Relaxed structures from a DFT study of the gas-phase reaction MoCl5 + Si(OH)(OSiH3)3 → Mo(OSi(OSiH3)3)Cl4 + HCl; second reactant: a molecular model of a lone silanol, surface modeled: silica

They can include metastable forms and fragments. Learned potentials proposed many of the starting structures.

The reactants' complex (5 Cl, 10 H, 1 Mo, 4 O and 4 Si atoms, doublet), relaxed in ωB97X-D3(BJ):
24
pbc="F F F"
Mo -2.475 1.064 1.429
Cl -4.678 1.17 1.642
Cl -2.586 -0.577 -0.214
Cl -2.061 -0.538 2.956
Cl -2.086 2.687 3.017
Cl -2.207 2.606 -0.195
O -0.267 0.983 1.25
H 0.164 1.632 1.824
Si 0.736 0.088 0.242
O 0.433 0.465 -1.283
Si -0.37 0.185 -2.697
H 0.57 0.539 -3.788
H -1.573 1.04 -2.775
H -0.732 -1.247 -2.8
O 2.21 0.602 0.653
Si 3.61 0.886 -0.179
H 3.795 -0.163 -1.213
H 4.725 0.849 0.794
H 3.541 2.218 -0.826
O 0.547 -1.459 0.58
Si -0.183 -2.928 0.426
H -1.3 -3.044 1.388
H -0.664 -3.111 -0.962
H 0.851 -3.947 0.731
